Relaxed surfaces of SrTiO3 (I4/mcm)

Miller indices refer to the conventional cell with roughly a = 5.5 Å, c = 7.8 Å. A slab's termination, or an adsorbate's site, needn't be the most stable one. Unless it was free, the lattice is the bulk crystal's, which may come from another functional.

A (103) slab (30 O, 10 Sr and 10 Ti atoms), relaxed in r2SCAN with the first 16 atoms held:
50
Lattice="5.5182 0 0 -2.7591 9.1557 0 0 0 27.2712" pbc="T T F"
Ti 2.759 4.167 11.867
O 1.288 3.003 12.417
O 4.047 2.837 12.495
O 0 7.498 12.456
Sr 2.759 7.498 12.456
Ti 0 1.673 13.046
O 1.471 0.508 13.597
Sr 0 5.003 13.636
O 2.759 5.003 13.636
O 4.23 0.343 13.675
Ti 0 8.334 14.225
O 0 2.509 14.815
Sr 2.759 2.509 14.815
O -1.471 7.17 14.776
O 1.288 7.004 14.854
Ti 2.759 5.84 15.405
O 2.689 3.63 7.421
Ti 2.788 2.285 8.486
O 4.339 1.34 8.817
O 1.395 1.158 8.921
Sr 2.739 5.625 8.874
O -0.007 5.575 9.004
Ti -0.008 0.032 9.605
O 1.348 7.937 9.93
O -1.519 7.778 9.999
O 2.778 3.276 10.071
Sr 0.006 3.345 10.158
Ti -0.008 6.602 10.448
O 1.492 5.45 11.217
Sr 2.759 0.701 11.316
O -0.007 0.78 11.264
O -1.309 5.299 11.318
Sr -0.019 0.116 15.929
O -1.281 4.734 16.005
O 0.024 9.105 16.03
O 1.499 4.538 16.087
Ti -0.005 3.404 16.683
O 4.051 2.175 17.133
Sr 0.002 6.768 17.064
O 1.236 1.946 17.209
O 2.748 6.755 17.192
Ti 2.755 0.983 17.97
O 0.014 4.122 18.383
Sr 2.754 4.309 18.422
O -1.185 8.656 18.616
O 1.525 8.961 18.561
Ti 2.811 7.651 18.806
Sr 0.013 1.858 19.403
O 2.695 2.008 19.452
O 2.71 6.307 19.882
